Relaxed structures: P63/mmc Tb(0001) on P4/nmm TaMoN(001)

5 cells of Tb(0001) on 6 of TaMoN(001), with [1-100] along [100]; the film is strained by +1.4% and −2.5% in the plane and +0.5% along its normal. The learned potential PET-MAD placed the film on the substrate, for up to three pairs of terminations. DFT then relaxed up to 6 Å on each side of the interface, with the rest of the substrate held and the rest of the film rigid, and the same atoms of each slab alone.

The interface (Mo24N24Ta24Tb25), relaxed in r2SCAN+rVV10:
97
Lattice="-6.1437 0 0 -3.0719 -9.2156 0 0 0 40.96" pbc="T T F"
N -6.147 -7.686 6.78
N -3.075 -7.686 6.78
N -6.147 -4.615 6.78
N -3.075 -4.615 6.78
N -6.147 -1.543 6.78
N -3.075 -1.543 6.78
Ta -7.682 -6.15 7.143
Ta -4.61 -6.15 7.143
Ta -4.61 -3.078 7.143
Ta -1.538 -3.078 7.143
Ta -4.61 -0.006 7.143
Ta -1.538 -0.006 7.143
Mo -6.148 -7.684 8.974
Mo -3.076 -7.684 8.974
Mo -6.148 -4.612 8.974
Mo -3.076 -4.612 8.974
Mo -6.148 -1.54 8.974
Mo -3.076 -1.54 8.974
Mo -7.686 -6.147 10.46
Mo -4.614 -6.147 10.46
Mo -4.614 -3.075 10.46
Mo -1.542 -3.075 10.46
Mo -4.614 -0.004 10.46
Mo -1.542 -0.004 10.46
Ta -6.144 -7.68 12.295
Ta -3.072 -7.68 12.295
Ta -6.144 -4.608 12.295
Ta -3.072 -4.608 12.295
Ta -6.144 -1.536 12.295
Ta -3.072 -1.536 12.295
N -7.68 -6.144 12.634
N -4.608 -6.144 12.634
N -4.608 -3.072 12.634
N -1.536 -3.072 12.634
N -4.608 0 12.634
N -1.536 0 12.634
N -6.144 -7.68 14.55
N -3.072 -7.68 14.55
N -6.144 -4.608 14.55
N -3.072 -4.608 14.55
N -6.144 -1.536 14.55
N -3.072 -1.536 14.55
Ta -7.68 -6.144 14.888
Ta -4.608 -6.144 14.888
Ta -4.608 -3.072 14.888
Ta -1.536 -3.072 14.888
Ta -4.608 0 14.888
Ta -1.536 0 14.888
Mo -6.141 -7.684 16.737
Mo -3.072 -7.684 16.738
Mo -6.141 -4.611 16.738
Mo -3.071 -4.611 16.738
Mo -6.142 -1.54 16.736
Mo -3.07 -1.539 16.735
Mo -7.676 -6.153 18.225
Mo -4.606 -6.152 18.222
Mo -4.606 -3.086 18.231
Mo -1.533 -3.066 18.222
Mo -4.603 -0.022 18.225
Mo -1.535 -0.001 18.234
Ta -6.165 -7.684 20.116
Ta -3.047 -7.689 20.105
Ta -6.171 -4.629 20.112
Ta -3.042 -4.633 20.102
Ta -3.067 -1.554 20.125
Ta -6.142 -1.547 20.125
N -4.605 -9.201 20.413
N -7.679 -6.16 20.423
N -4.602 -3.112 20.412
N -1.533 -3.065 20.397
N -4.601 -0.036 20.399
N -4.606 -6.152 20.453
Tb -4.586 -8.436 22.725
Tb -4.592 -3.937 22.713
Tb -7.736 -6.176 22.77
Tb -1.514 -2.782 22.769
Tb -4.586 -0.362 22.77
Tb -5.69 -6.245 25.681
Tb -8.8 -8.063 25.802
Tb -2.66 -4.414 25.806
Tb -5.746 -2.517 25.76
Tb -2.674 -0.761 25.75
Tb -4.729 -8.102 28.539
Tb -7.801 -6.259 28.539
Tb -4.729 -4.416 28.539
Tb -1.657 -2.573 28.539
Tb -4.729 -0.73 28.539
Tb -8.781 -8.105 31.412
Tb -5.709 -6.262 31.412
Tb -2.637 -4.419 31.412
Tb -5.709 -2.576 31.412
Tb -2.637 -0.733 31.412
Tb -4.736 -8.116 34.157
Tb -7.808 -6.273 34.157
Tb -4.736 -4.43 34.157
Tb -1.664 -2.587 34.157
Tb -4.736 -0.744 34.157

The strained slab of P63/mmc Tb(0001) alone (Tb25), relaxed in r2SCAN+rVV10:
25
Lattice="-6.1437 0 0 -3.0719 -9.2156 0 0 0 25.6" pbc="T T F"
Tb -4.636 -8.278 7.179
Tb -7.708 -6.431 7.193
Tb -4.635 -4.587 7.178
Tb -1.565 -2.747 7.184
Tb -4.634 -0.903 7.185
Tb -8.676 -8.267 9.935
Tb -5.599 -6.422 9.933
Tb -2.532 -4.574 9.935
Tb -5.605 -2.737 9.934
Tb -2.532 -0.893 9.935
Tb -4.62 -8.262 12.803
Tb -7.692 -6.419 12.803
Tb -4.62 -4.575 12.803
Tb -1.548 -2.732 12.803
Tb -4.62 -0.889 12.803
Tb -8.672 -8.264 15.677
Tb -5.6 -6.421 15.677
Tb -2.528 -4.578 15.677
Tb -5.6 -2.735 15.677
Tb -2.528 -0.892 15.677
Tb -4.627 -8.275 18.422
Tb -7.699 -6.432 18.422
Tb -4.627 -4.589 18.422
Tb -1.555 -2.746 18.422
Tb -4.627 -0.903 18.422
